Relaxed crystal structures

CdNiAlO4 (C2/c), relaxed in r2SCAN+U:
{"group": "C2/c", "cell": {"a": 8.276, "b": 8.188, "c": 5.916, "beta": 131.61}, "sites": [["Cd", "4e", 0, 0.3904, 0.25], ["Ni", "4c", 0.25, 0.25, 0], ["Al", "4a", 0, 0, 0], ["O", "8f", 0.0129, 0.229, 0.9819], ["O", "8f", 0.2027, 0.0166, 0.9389]]}

NiTeO4 (I41md), relaxed in r2SCAN+U:
{"group": "I4_1md", "cell": {"a": 6.544, "c": 6.132}, "sites": [["Ni", "4a", 0, 0, 0], ["Te", "4a", 0, 0, 0.5266], ["O", "8b", 0, 0.3038, 0.9962], ["O", "8b", 0, 0.3105, 0.5241]]}

NiSnO2(OH)2 (Fdd2), relaxed in r2SCAN+U:
{"group": "Fdd2", "cell": {"a": 10.149, "b": 8.917, "c": 6.237}, "sites": [["Ni", "8a", 0, 0, 0], ["Sn", "8a", 0, 0, 0.4913], ["O", "16b", 0.1774, 0.1192, 0.9964], ["O", "16b", 0.1749, 0.1201, 0.5002], ["H", "16b", 0.2332, 0.0259, 0.9986]]}

NiFeO2(OH)2 (Fdd2), relaxed in r2SCAN+U:
{"group": "Fdd2", "cell": {"a": 9.91, "b": 8.676, "c": 5.868}, "sites": [["Ni", "8a", 0, 0, 0], ["Fe", "8a", 0, 0, 0.4759], ["O", "16b", 0.1806, 0.1239, 0.0042], ["O", "16b", 0.176, 0.1218, 0.4854], ["H", "16b", 0.2384, 0.027, 1.0019]]}

NiSbO3F (Cc), relaxed in r2SCAN+U:
{"group": "Cc", "cell": {"a": 6.214, "b": 9.305, "c": 5.639, "beta": 124.07}, "sites": [["Ni", "4a", 0, 0.8883, 0], ["Sb", "4a", 0.4834, 0.8794, 0.9622], ["O", "4a", 0.1573, 0.0293, 0.3082], ["F", "4a", 0.8618, 0.7257, 0.6898], ["O", "4a", 0.6403, 0.0223, 0.2858], ["O", "4a", 0.3237, 0.7206, 0.6716]]}

NiRuO2(OH)2 (Fdd2), relaxed in r2SCAN+U:
{"group": "Fdd2", "cell": {"a": 9.762, "b": 8.725, "c": 6.187}, "sites": [["Ni", "8a", 0, 0, 0], ["Ru", "8a", 0, 0, 0.4926], ["O", "16b", 0.1765, 0.1207, 0.9968], ["O", "16b", 0.1651, 0.1262, 0.5044], ["H", "16b", 0.2363, 0.029, 0.9977]]}

NiMnO2(OH)2 (Fdd2), relaxed in r2SCAN:
{"group": "Fdd2", "cell": {"a": 9.626, "b": 8.534, "c": 5.868}, "sites": [["Ni", "8a", 0, 0, 0], ["Mn", "8a", 0, 0, 0.4923], ["O", "16b", 0.1788, 0.1211, 0.9852], ["O", "16b", 0.1677, 0.123, 0.5109], ["H", "16b", 0.2403, 0.0253, 0.9904]]}

NiRuO3(OH) (Cc), relaxed in r2SCAN:
{"group": "Cc", "cell": {"a": 6.026, "b": 8.782, "c": 5.62, "beta": 122.45}, "sites": [["Ni", "4a", 0, 0.867, 0], ["Ru", "4a", 0.5181, 0.875, 0.0384], ["O", "4a", 0.1745, -0.0051, 0.3534], ["O", "4a", 0.8465, 0.7357, 0.6735], ["O", "4a", 0.666, 0.0137, 0.3491], ["O", "4a", 0.3304, 0.7516, 0.6801], ["H", "4a", 0.2296, 0.9047, 0.4802]]}

NiPtO2(OH)2 (Fdd2), relaxed in r2SCAN+U:
{"group": "Fdd2", "cell": {"a": 9.889, "b": 8.648, "c": 6.186}, "sites": [["Ni", "8a", 0, 0, 0], ["Pt", "8a", 0, 0, 0.5012], ["O", "16b", 0.1779, 0.1201, 0.9968], ["O", "16b", 0.1781, 0.1199, 0.5011], ["H", "16b", 0.237, 0.0227, 0.997]]}

NiPtO2(OH)2 (Fdd2), relaxed in r2SCAN:
{"group": "Fdd2", "cell": {"a": 9.869, "b": 8.631, "c": 6.175}, "sites": [["Ni", "8a", 0, 0, 0], ["Pt", "8a", 0, 0, 0.5007], ["O", "16b", 0.1772, 0.1204, 0.998], ["O", "16b", 0.1787, 0.12, 0.4997], ["H", "16b", 0.2364, 0.0225, 0.9978]]}

NiTcO2(OH)2 (Fdd2), relaxed in r2SCAN:
{"group": "Fdd2", "cell": {"a": 9.961, "b": 8.893, "c": 6.032}, "sites": [["Ni", "8a", 0, 0, 0], ["Tc", "8a", 0, 0, 0.4855], ["O", "16b", 0.1762, 0.1193, 0.9935], ["O", "16b", 0.1683, 0.1218, 0.5031], ["H", "16b", 0.2347, 0.0287, 0.9977]]}

NiOsO3(OH) (Cc), relaxed in r2SCAN+U:
{"group": "Cc", "cell": {"a": 6.077, "b": 8.893, "c": 5.695, "beta": 122.18}, "sites": [["Ni", "4a", 0, 0.8695, 0], ["Os", "4a", 0.518, 0.8742, 0.0389], ["O", "4a", 0.184, 0.9965, 0.3628], ["O", "4a", 0.8494, 0.7348, 0.6776], ["O", "4a", 0.6578, 0.0131, 0.3429], ["O", "4a", 0.3294, 0.7489, 0.692], ["H", "4a", 0.2366, 0.9063, 0.4816]]}

NiOsO3(OH) (P21), relaxed in r2SCAN+U:
{"group": "P2_1", "cell": {"a": 6.094, "b": 4.841, "c": 5.334, "beta": 124.62}, "sites": [["Ni", "2a", -0.0043, 0, 0.744], ["Os", "2a", 0.4895, 0.0128, 0.7426], ["O", "2a", 0.129, 0.3601, 0.9916], ["O", "2a", 0.8644, 0.6522, 0.5001], ["O", "2a", 0.6211, 0.3248, 0.0229], ["O", "2a", 0.3844, 0.6886, 0.4799], ["H", "2a", 0.0295, 0.4803, 0.8041]]}

NiOsO3(OH) (Pc), relaxed in r2SCAN+U:
{"group": "Pc", "cell": {"a": 4.402, "b": 5.737, "c": 5.16, "beta": 89.95}, "sites": [["Ni", "2a", 0.5, 0.645, 0.25], ["Os", "2a", -0.019, 0.1376, 0.2347], ["O", "2a", 0.226, 0.3896, 0.4173], ["O", "2a", 0.7468, 0.6184, 0.582], ["O", "2a", 0.2195, 0.8914, 0.4193], ["O", "2a", 0.7558, 0.1101, 0.5592], ["H", "2a", 0.0504, 0.4829, 0.4853]]}
